Relaxed surfaces of CoTe3 (Pnnm)

Miller indices refer to the conventional cell with roughly a = 5.2 Å, b = 6.3 Å, c = 11.4 Å. A slab's termination, or an adsorbate's site, needn't be the most stable one. Unless it was free, the lattice is the bulk crystal's, which may come from another functional.

A (001) slab (8 Co and 24 Te atoms), relaxed in r2SCAN+rVV10:
32
Lattice="6.316 0 0 0 10.5757 0 0 0 25.783" pbc="T T F"
Te 2.325 4.173 7.448
Te 3.991 6.403 7.448
Te 5.443 3.746 9.039
Te 0.873 6.83 9.039
Te 0.942 1.487 9.068
Te 5.374 9.089 9.068
Co 3.132 2.758 9.325
Co 3.184 7.818 9.325
Co 0 5.288 10.936
Co 0 0 10.958
Te 4.042 1.117 10.983
Te 2.273 9.459 10.983
Te 2.264 4.181 11.073
Te 4.052 6.395 11.073
Te 0.838 1.469 12.899
Te 5.478 3.819 12.884
Te 0.838 6.757 12.884
Te 5.478 9.106 12.899
Te 4.052 1.107 14.71
Te 2.264 9.469 14.71
Co 0 0 14.847
Te 2.273 4.171 14.8
Co 0 5.288 14.825
Te 4.042 6.405 14.8
Co 3.184 2.53 16.458
Co 3.132 8.046 16.458
Te 0.873 1.542 16.744
Te 5.374 3.801 16.715
Te 0.942 6.775 16.715
Te 5.443 9.033 16.744
Te 3.991 1.115 18.335
Te 2.325 9.46 18.335

A (001) slab (4 Co and 12 Te atoms), relaxed in r2SCAN+rVV10 with the first 5 atoms held:
16
Lattice="5.2879 0 0 0 6.316 0 0 0 23.8575" pbc="T T F"
Co 0 0 10.946
Te 1.125 2.297 10.966
Te 4.163 4.019 10.966
Te 3.821 0.841 12.891
Te 1.467 5.475 12.891
Te 1.207 2.448 7.132
Te 4.081 3.868 7.132
Te 3.776 0.852 9.055
Co 2.644 3.158 9.15
Te 1.512 5.463 9.055
Te 1.096 2.241 14.73
Te 4.192 4.075 14.73
Co 0 0 14.852
Co 2.644 3.158 16.249
Te 3.728 0.982 16.731
Te 1.56 5.334 16.731

A (103) slab (16 Co and 48 Te atoms), relaxed in r2SCAN+rVV10:
64
Lattice="6.316 0 0 0 19.6069 0 0 0 24.9667" pbc="T T F"
Te 4.082 3.355 7.177
Te 5.392 13.159 7.177
Te 5.316 0.116 7.253
Te 5.584 6.733 7.345
Te 4.158 9.92 7.253
Te 3.89 16.536 7.345
Te 2.119 1.4 7.689
Te 1.039 11.204 7.689
Co 6.134 2.374 8.027
Co 3.34 12.177 8.027
Co 0.039 8.981 8.128
Co 3.119 18.784 8.128
Te 0.834 4.665 8.501
Te 2.354 8.036 8.456
Te 2.324 14.468 8.501
Te 0.804 17.839 8.456
Te 4.064 5.494 10.227
Te 5.41 15.297 10.227
Te 5.459 2.266 10.359
Te 5.487 8.818 10.38
Te 4.014 12.069 10.359
Te 3.987 18.622 10.38
Co 3.217 7.814 10.896
Co 6.257 17.617 10.896
Co 0.014 4.569 10.977
Co 3.144 14.372 10.977
Te 0.86 0.321 11.619
Te 2.328 3.626 11.558
Te 0.918 6.896 11.573
Te 2.298 10.125 11.619
Te 0.83 13.429 11.558
Te 2.24 16.699 11.573
Te 4.018 7.698 13.348
Te 5.456 17.501 13.348
Te 4.076 1.123 13.393
Te 5.486 4.393 13.409
Te 5.398 10.927 13.393
Te 3.988 14.197 13.409
Co 3.172 3.45 13.99
Co 6.302 13.254 13.99
Co 0.059 0.205 14.071
Co 3.099 10.008 14.071
Te 2.301 5.753 14.608
Te 0.829 9.004 14.587
Te 0.857 15.556 14.608
Te 2.329 18.808 14.587
Te 0.906 2.525 14.74
Te 2.252 12.329 14.74
Te 3.992 3.354 16.466
Te 3.962 9.787 16.51
Te 5.482 13.158 16.466
Te 5.512 19.59 16.51
Co 6.277 8.842 16.839
Co 3.197 18.645 16.839
Co 2.976 5.645 16.94
Co 0.182 15.449 16.94
Te 5.277 6.619 17.278
Te 4.197 16.422 17.278
Te 2.426 1.286 17.622
Te 0.732 11.09 17.622
Te 2.158 7.903 17.714
Te 1 17.706 17.714
Te 0.924 4.664 17.789
Te 2.234 14.467 17.789

A (102) slab (12 Co and 36 Te atoms), relaxed in r2SCAN+rVV10:
48
Lattice="6.316 0 0 0 15.6405 0 0 0 26.3127" pbc="T T F"
Te 4.197 0.357 7.295
Te 5.349 12.632 7.848
Te 0.527 1.74 8.079
Te 2.201 14.095 8.222
Co 6.187 14.925 8.223
Te 3.945 9.543 8.582
Co 3.146 11.892 8.891
Te 5.39 6.132 9.097
Te 0.838 11.033 9.392
Te 4.002 3.019 9.745
Co 3.293 5.384 10.116
Te 2.344 7.763 10.105
Te 0.925 4.567 10.501
Te 5.436 15.396 10.476
Co 6.27 2.145 10.59
Te 4.011 12.184 11.129
Te 2.272 1.369 11.321
Te 5.439 8.904 11.643
Co 6.282 11.321 11.825
Te 0.857 13.74 12.08
Te 4.062 5.746 12.401
Co 3.177 8.135 12.566
Te 2.264 10.544 12.683
Te 5.449 2.479 12.989
Te 0.867 7.349 13.324
Te 4.052 14.924 13.63
Co 3.139 1.693 13.747
Te 2.254 4.082 13.912
Te 5.459 11.728 14.233
Co 0.034 14.147 14.488
Te 0.877 0.924 14.669
Te 4.044 8.459 14.991
Te 2.305 13.284 15.183
Co 0.046 7.683 15.722
Te 5.391 5.261 15.811
Te 0.88 10.072 15.836
Te 3.972 2.064 16.207
Co 3.023 4.444 16.197
Te 2.314 6.809 16.567
Te 5.478 14.435 16.921
Te 0.926 3.696 17.216
Co 3.17 13.576 17.422
Te 2.371 0.284 17.73
Co 0.129 10.543 18.09
Te 4.115 11.373 18.09
Te 5.789 8.088 18.233
Te 0.967 12.836 18.465
Te 2.119 9.471 19.018

A (100) slab (8 Co and 24 Te atoms), relaxed in r2SCAN+rVV10:
32
Lattice="6.316 0 0 0 11.523 0 0 0 25.1252" pbc="T T F"
Te 0.611 5.761 7.064
Te 4.122 4.257 7.523
Te 4.122 7.266 7.523
Co 6.177 4.077 8.854
Co 6.177 7.446 8.854
Te 2.217 3.77 9.606
Te 2.217 7.753 9.606
Te 2.577 0 9.658
Te 5.462 1.999 10.006
Te 5.462 9.524 10.006
Te 5.362 5.761 10.398
Co 3.219 1.997 11.218
Co 3.219 9.526 11.218
Te 0.916 1.968 12.289
Te 0.916 9.555 12.289
Te 4.053 0 12.548
Te 0.895 5.761 12.577
Te 4.074 3.793 12.836
Te 4.074 7.73 12.836
Co 0.061 3.765 13.907
Co 0.061 7.758 13.907
Te 2.204 0 14.727
Te 2.304 3.763 15.119
Te 2.304 7.76 15.119
Te 5.375 1.991 15.519
Te 5.735 5.761 15.468
Te 5.375 9.532 15.519
Co 3.019 1.684 16.272
Co 3.019 9.839 16.272
Te 0.964 1.505 17.602
Te 0.964 10.018 17.602
Te 3.769 0 18.061
